Relaxed surfaces of CdLu2N8O24 (I-4)

Miller indices refer to the conventional cell with roughly a = 9.8 Å, c = 13.8 Å. A slab's termination, or an adsorbate's site, needn't be the most stable one. Unless it was free, the lattice is the bulk crystal's, which may come from another functional.

A (112) slab (3 Cd, 6 Lu, 24 N and 72 O atoms), relaxed in r2SCAN with the first 56 atoms held:
105
Lattice="9.4938 0 0 0 13.6694 0 0 0 31.5169" pbc="T T F"
O 4.558 1.268 11.912
O 4.536 5.566 11.891
N 3.297 1.458 11.957
O 2.539 0.518 12.156
O 7.187 3.433 12.259
O 6.643 8.911 12.389
O 0.074 11.521 12.364
O 5.84 12.1 12.493
N 4.538 5.376 13.153
O 4.729 4.193 13.541
N 5.967 8.807 13.457
O 4.844 9.396 13.478
N 0.286 11.114 13.498
O 9.424 0.345 13.691
O 4.366 6.317 13.917
O 9.013 10.237 14.02
O 1.095 2.109 14.249
O 1.24 11.521 14.214
N 0.12 1.315 14.412
O 6.396 8.17 14.409
O 8.903 4.758 14.569
O 6.894 5.499 14.889
N 7.861 4.863 15.283
O 2.357 8.983 15.291
O 8.83 1.57 15.375
O 2.328 4.725 15.437
Lu 0.52 3.417 16.078
Cd 5.267 6.835 16.078
Lu 0.52 10.252 16.078
N 3.107 9.39 16.218
O 7.881 4.273 16.406
N 2.201 5.52 16.418
O 4.249 8.983 16.389
O 7.823 9.476 16.523
O 2.928 6.489 16.581
O 9.457 12.401 16.635
O 9.479 8.103 16.656
N 8.217 8.293 16.7
O 7.46 7.352 16.9
O 2.614 10.267 17.003
O 2.07 2.076 17.133
O 4.994 4.686 17.107
O 1.266 5.265 17.236
N 9.458 12.211 17.897
N 1.394 1.972 18.201
O 0.271 2.561 18.222
N 5.207 4.279 18.242
O 0.156 11.028 18.284
O 4.851 7.18 18.434
O 9.287 13.152 18.661
O 4.44 3.402 18.764
O 6.16 4.686 18.958
O 6.015 8.944 18.992
O 1.823 1.335 19.153
N 5.04 8.15 19.155
O 4.33 11.593 19.312
O 5.131 4.196 7.492
N 5.108 3.993 8.664
O 4.291 7.285 8.928
O 4.274 3.163 9.22
O 5.898 4.567 9.503
O 5.521 8.989 9.527
N 4.498 8.212 9.647
O 3.831 11.674 9.823
O 1.85 12.489 10.158
O 6.96 2.108 10.573
O 3.711 8.533 10.626
N 2.822 11.818 10.56
O 6.839 11.533 10.662
Lu 5.089 3.445 11.286
Lu 4.999 10.236 11.321
N 7.691 2.55 11.486
Cd 0.372 13.656 11.509
N 6.757 12.319 11.646
O 8.859 2.164 11.651
O 2.887 2.627 11.745
O 2.844 11.256 11.684
O 7.525 13.275 11.784
O 2.325 12.325 19.671
O 4.261 8.408 20.121
N 3.338 11.743 20.074
O 7.516 11.403 20.377
O 7.352 1.623 20.524
Lu 5.599 3.168 20.743
Cd 0.723 13.623 20.725
Lu 5.49 10.231 20.886
O 4.612 1.053 20.973
N 8.232 2.405 21.013
O 7.897 3.593 21.202
O 3.412 11.262 21.239
O 9.364 2.004 21.301
N 3.491 1.479 21.384
O 3.317 2.717 21.385
N 7.534 12.008 21.483
O 2.63 0.686 21.794
O 8.514 12.677 21.862
O 5.292 4.978 21.992
O 6.865 8.823 21.954
O 6.527 11.902 22.221
O 5.003 9.391 22.904
O 5.637 3.093 23.004
N 6.092 8.706 22.994
N 5.402 4.356 23.128
O 6.371 8.033 23.934
O 5.294 4.904 24.178

A (100) slab (3 Cd, 6 Lu, 24 N and 72 O atoms), relaxed in r2SCAN with the first 59 atoms held:
105
Lattice="9.6657 0 0 0 13.1788 0 0 0 32.1946" pbc="T T F"
N 7.671 4.99 12.04
O 6.021 8.575 11.964
O 6.718 5.659 12.418
O 4.133 4.604 12.453
O 9.317 1.453 12.71
O 1.53 2.508 12.773
O 8.157 4.082 12.795
O 0.319 11.6 12.795
O 3.68 7.52 13.15
N 0.776 1.6 13.259
O 0.358 9.568 13.519
N 4.368 4.217 13.589
O 4.475 2.979 13.843
N 0.465 10.806 13.773
N 4.057 8.189 14.102
O 1.153 0.93 14.212
O 4.513 5.011 14.567
O 3.303 9.097 14.589
O 6.342 10.671 14.567
O 5.181 8.043 14.652
O 0.7 11.194 14.909
O 7.78 12.248 14.944
N 6.828 11.579 15.322
O 8.477 1.985 15.397
N 7.341 2.373 15.633
O 7.087 3.611 15.739
O 3.387 11.725 15.749
O 6.363 1.579 15.778
Cd 0 0 16.097
Lu 4.833 3.295 16.097
Lu 4.833 9.884 16.097
O 3.303 1.579 16.417
O 6.278 11.725 16.446
O 2.578 3.611 16.456
N 2.324 2.373 16.562
O 1.188 1.985 16.797
N 2.838 11.579 16.873
O 8.966 11.194 17.286
O 1.885 12.248 17.25
O 4.484 8.043 17.543
O 5.152 5.011 17.627
O 6.363 9.097 17.606
O 3.324 10.671 17.627
O 8.513 0.93 17.983
N 5.609 8.189 18.092
O 5.191 2.979 18.352
N 9.201 10.806 18.422
N 5.297 4.217 18.606
O 9.307 9.568 18.676
N 8.89 1.6 18.935
O 5.986 7.52 19.045
O 8.136 2.508 19.421
O 1.509 4.082 19.4
O 9.346 11.6 19.4
O 0.349 1.453 19.485
O 5.533 4.604 19.742
O 2.948 5.659 19.777
N 1.995 4.99 20.154
O 3.644 8.575 20.23
O 9.277 11.492 7.733
N 9.373 11.004 8.813
O 7.688 0.891 8.889
O 9.32 9.722 9.017
N 8.276 1.642 9.602
O 9.564 1.79 9.567
O 1.66 4.013 9.757
O 9.546 11.69 9.894
O 3.196 5.496 10.136
O 3.685 8.432 10.45
O 7.699 2.395 10.474
N 2.166 4.906 10.499
N 2.557 8.855 10.726
O 2.35 10.096 10.834
O 8.213 5.148 10.916
O 1.567 8.092 10.901
Lu 0.001 3.274 11.219
Lu 0.048 9.893 11.225
O 8.103 8.164 11.414
Cd 4.785 6.604 11.455
O 1.579 5.148 11.581
N 7.17 8.963 11.716
O 7.452 10.188 11.763
O 2.214 10.188 20.431
N 2.496 8.963 20.479
O 8.086 5.148 20.613
Cd 4.881 6.604 20.739
O 1.563 8.164 20.781
Lu -0.001 3.274 20.975
Lu 9.618 9.893 20.97
O 1.453 5.148 21.279
O 8.098 8.092 21.294
O 7.316 10.096 21.36
N 7.108 8.855 21.468
O 1.966 2.395 21.72
N 7.5 4.906 21.696
O 5.98 8.432 21.745
O 6.469 5.496 22.058
O 0.12 11.69 22.301
O 8.005 4.013 22.438
N 1.39 1.642 22.593
O 0.101 1.79 22.627
O 0.346 9.722 23.178
O 1.978 0.891 23.306
N 0.293 11.004 23.382
O 0.389 11.492 24.462

A (101) slab (2 Cd, 4 Lu, 16 N and 48 O atoms), relaxed in r2SCAN with the first 52 atoms held:
70
Lattice="9.4938 0 0 4.5735 8.3196 0 0 0 34.4194" pbc="T T F"
O 5.939 1.322 11.864
N 1.971 2.067 12.001
O 10.203 2.197 12.146
O 4.027 6.317 12.203
O 2.728 2.953 12.374
O 7.831 0.696 12.765
N 4.981 6.243 13.023
O 7.259 3.48 13.128
O 5.748 7.261 13.095
Cd 4.92 2.91 13.344
O 8.921 4.86 13.287
O 5.193 5.262 13.723
N 7.987 4.184 13.815
O 3.791 0.861 13.953
O 9.917 7.643 14.02
N 8.794 8.115 14.372
O 11.8 5.201 14.535
O 3.294 3.329 15.082
N 2.327 4.077 15.121
O 7.86 4.277 15.073
O 8.118 7.42 15.19
Lu 9.667 5.717 15.292
O 5.821 2.103 15.414
O 10.778 3.755 15.768
N 5.65 2.44 16.578
O 5.459 3.633 16.935
O 10.852 6.834 16.923
O 5.651 1.564 17.507
O 9.092 5.749 17.541
N 10.068 6.494 17.86
O 3 3.527 18.421
O 10.257 6.879 19.005
Lu 5.094 3.013 19.189
O 7.285 3.904 19.266
N 2.507 3.8 19.566
O 10.859 4.232 19.658
N 6.891 4.977 19.795
O 5.629 5.107 19.94
O 4.374 0.908 19.997
O 7.648 5.863 20.168
O 3.257 3.606 20.559
N 5.328 0.833 20.817
O 6.094 1.851 20.889
O 12.18 6.39 20.922
Cd 9.841 5.82 21.138
O 4.348 7.77 21.081
O 10.114 8.172 21.517
N 12.907 7.094 21.609
O 8.711 3.771 21.748
O 10.264 2.233 21.814
N 9.141 2.705 22.166
O 7.226 8.111 22.329
O 6.33 7.322 7.968
N 5.815 7.628 8.997
O 0.579 0.408 9.157
O 5.86 6.893 10.059
O 7.551 0.566 10.633
Lu 0.185 0.081 11.34
O 2.373 1.007 11.465
N 7.082 0.876 11.773
O 8.336 6.303 22.898
N 7.322 7.006 22.939
O 12.772 7.171 22.864
O 8.45 2.002 22.955
Lu 0.526 0.291 23.144
O 6.321 6.649 23.619
O 1.544 1.479 24.755
O 9.372 0.201 25.293
N 0.766 1.042 25.701
O 0.869 1.391 26.834

A (123) slab (4 Cd, 8 Lu, 32 N and 96 O atoms), relaxed in r2SCAN with the first 94 atoms held:
140
Lattice="9.4938 0 0 4.5735 21.0456 0 0 0 32.2125" pbc="T T F"
O 4.647 3.264 11.927
N 2.76 8.048 12.121
O 0.919 3.799 12.184
O 3.902 7.613 12.196
Lu 9.667 8.919 12.179
O 7.113 5.909 12.326
O 9.132 6.695 12.257
N 7.87 6.87 12.344
N 1.047 0.374 12.381
O 7.476 8.063 12.438
O 9.418 0.943 12.534
O 8.483 13.936 12.618
O 8.556 17.224 12.551
N 4.86 2.612 12.941
O 6.547 17.874 13.03
O 2.267 8.725 13.084
O 9.11 10.887 13.206
O 6.05 20.584 13.165
O 4.093 1.64 13.252
N 7.514 17.165 13.271
O 11.475 16.997 13.39
O 5.813 2.847 13.73
Lu 9.667 15.578 13.72
O 4.504 5.395 13.782
O 6.93 0.132 14.208
O 7.535 16.338 14.232
N 9.111 10.418 14.393
O 11.217 14.034 14.445
O 9.303 9.177 14.503
N 11.348 17.549 14.524
Cd 4.92 18.907 14.49
N 4.693 6.177 14.703
O 5.669 6.988 14.724
O 12.075 18.457 14.902
O 4.647 16.582 15.009
N 7.681 0.319 15.202
Lu 5.094 1.191 15.26
O 8.94 11.162 15.349
O 10.413 17.117 15.265
O 9.132 20.013 15.338
O 13.396 20.93 15.277
O 7.113 19.226 15.407
N 7.87 20.188 15.425
O 2.903 0.335 15.519
N 10.541 13.691 15.462
O 3.983 9.496 15.632
O 9.418 14.261 15.615
O 3.909 6.208 15.699
N 4.86 15.93 16.022
O 11.467 10.146 16.112
O 7.187 0.997 16.165
O 10.97 12.856 16.246
O 4.536 3.159 16.287
O 4.093 14.958 16.333
N 2.94 9.437 16.352
O 6.901 9.268 16.471
Lu 5.094 7.85 16.801
O 5.813 16.165 16.812
O 4.504 18.713 16.863
O 2.961 8.61 17.313
O 6.93 13.45 17.289
N 4.538 2.69 17.474
O 6.643 6.306 17.527
O 4.729 1.449 17.585
N 6.774 9.821 17.605
Cd 9.841 11.179 17.571
N 4.693 19.495 17.784
O 5.669 20.305 17.805
O 7.502 10.729 17.983
O 9.568 8.854 18.09
O 5.84 9.389 18.346
N 7.681 13.637 18.283
Lu 5.094 14.508 18.342
O 4.366 3.434 18.43
O 4.558 12.285 18.42
O 8.822 13.202 18.358
N 5.967 5.963 18.543
O 2.539 11.498 18.488
N 3.297 12.46 18.506
O 12.396 13.652 18.6
O 8.903 1.768 18.713
O 4.844 6.533 18.696
O 13.403 19.526 18.781
N 9.78 8.202 19.103
O 6.894 2.418 19.193
O 7.187 14.315 19.246
O 6.396 5.128 19.327
N 7.861 1.709 19.433
O 9.013 7.23 19.414
O 4.536 16.477 19.368
O 2.328 1.54 19.552
Lu 0.52 0.122 19.882
O 10.734 8.436 19.893
O 2.357 5.722 20.37
O 13.632 21.024 7.554
N 9.221 0.687 8.495
O 0.667 1.569 8.569
O 9.677 10.479 8.637
O 8.4 4.001 9.481
O 8.462 0.647 9.55
N 9.661 10.03 9.739
O 6.414 4.702 9.995
O 8.828 9.1 10.11
N 7.387 3.958 10.224
O 1.929 3.676 10.278
Lu 9.58 2.273 10.614
O 10.459 10.407 10.674
O 9.138 13.209 10.666
O 2.021 7.829 11.135
O 7.408 3.136 11.178
O 1.722 0.742 11.38
N 1.84 4.213 11.416
Cd 4.942 5.542 11.576
N 9.28 13.936 11.604
O 10.246 14.79 11.689
O 2.603 5.112 11.777
O 7.874 0.905 20.405
Cd 5.259 3.536 20.527
N 4.44 15.949 20.549
O 4.674 14.686 20.577
O 6.635 19.774 20.737
N 2.386 1.911 20.76
O 3.36 2.528 21.233
N 3.051 5.825 21.416
O 1.42 1.621 21.499
O 9.283 4.546 21.495
O 4.171 5.321 21.538
Lu 9.951 6.783 21.457
O 4.166 16.59 21.519
N 8.038 4.763 21.627
O 7.248 3.808 21.694
O 7.672 5.955 21.689
N 5.898 19.432 21.755
O 4.737 19.988 21.762
O 8.947 8.666 22.16
O 2.549 6.484 22.375
O 6.274 18.68 22.597
N 8.913 8.3 23.402
O 9.502 7.17 23.621
O 8.395 8.944 24.257
